Relaxed surfaces of Na2NiSnO4 (P2/m)

Miller indices refer to the conventional cell with roughly a = 5.4 Å, b = 3.1 Å, c = 5.7 Å, beta = 108.5°. A slab's termination, or an adsorbate's site, needn't be the most stable one. Unless it was free, the lattice is the bulk crystal's, which may come from another functional.

A (111) slab (20 Na, 10 Ni, 40 O and 10 Sn atoms), relaxed in r2SCAN+U:
80
Lattice="6.4546 0 0 -0.1107 12.3926 0 0 0 24.0543" pbc="T T F"
Na 2.278 0.716 7.423
O 0.368 2.267 7.399
Na 2.215 3.888 7.369
Na 2.222 6.912 7.423
O 0.313 8.463 7.399
Na 2.16 10.085 7.369
O 0.404 5.416 7.457
O 0.348 11.612 7.457
Sn 5.564 0.716 7.625
O 4.103 5.437 7.605
Sn 5.509 6.912 7.625
O 4.047 11.633 7.605
O 4.076 2.267 7.671
Ni 5.523 3.871 7.67
O 4.021 8.463 7.671
Ni 5.468 10.067 7.67
O 5.422 0.793 9.702
O 5.329 3.83 9.699
O 5.366 6.989 9.702
O 5.274 10.026 9.699
Na 0.75 2.319 9.782
Sn 3.944 2.313 9.769
Na 0.742 5.417 9.793
Ni 3.926 5.416 9.792
Na 0.695 8.515 9.782
Sn 3.889 8.51 9.769
Na 0.687 11.613 9.793
Ni 3.871 11.612 9.792
O 2.585 0.799 9.889
O 2.501 3.844 9.899
O 2.529 6.996 9.889
O 2.445 10.04 9.899
O 3.894 2.36 11.89
O 3.808 5.391 11.908
O 3.839 8.556 11.89
O 3.753 11.588 11.908
Ni 2.467 0.785 12.027
Na 5.695 0.785 12.027
Sn 2.44 3.883 12.027
Na 5.667 3.883 12.027
Ni 2.412 6.981 12.027
Na 5.639 6.981 12.027
Sn 2.384 10.079 12.027
Na 5.612 10.079 12.027
O 1.071 2.374 12.147
O 1.016 8.57 12.147
O 0.986 5.406 12.165
O 0.93 11.602 12.165
O 2.35 0.77 14.166
O 2.379 3.922 14.155
O 2.295 6.966 14.166
O 2.324 10.118 14.155
Ni 0.954 2.35 14.262
Na 4.138 2.349 14.261
Na 4.13 5.447 14.272
Sn 0.935 5.452 14.285
Ni 0.898 8.546 14.262
Na 4.082 8.545 14.261
Sn 0.88 11.649 14.285
Na 4.074 11.643 14.272
O 5.968 0.776 14.352
O 6.005 3.936 14.355
O 5.913 6.973 14.352
O 5.95 10.132 14.355
Sn 5.826 0.854 16.43
O 0.777 2.329 16.449
Ni 5.811 3.895 16.385
O 0.803 5.499 16.384
Sn 5.77 7.05 16.43
O 0.722 8.525 16.449
Ni 5.756 10.091 16.385
O 0.748 11.695 16.384
Na 2.657 0.854 16.631
O 4.476 2.35 16.597
Na 2.602 7.05 16.631
O 4.421 8.546 16.597
Na 2.664 3.877 16.686
O 4.511 5.499 16.655
Na 2.609 10.074 16.686
O 4.456 11.695 16.655
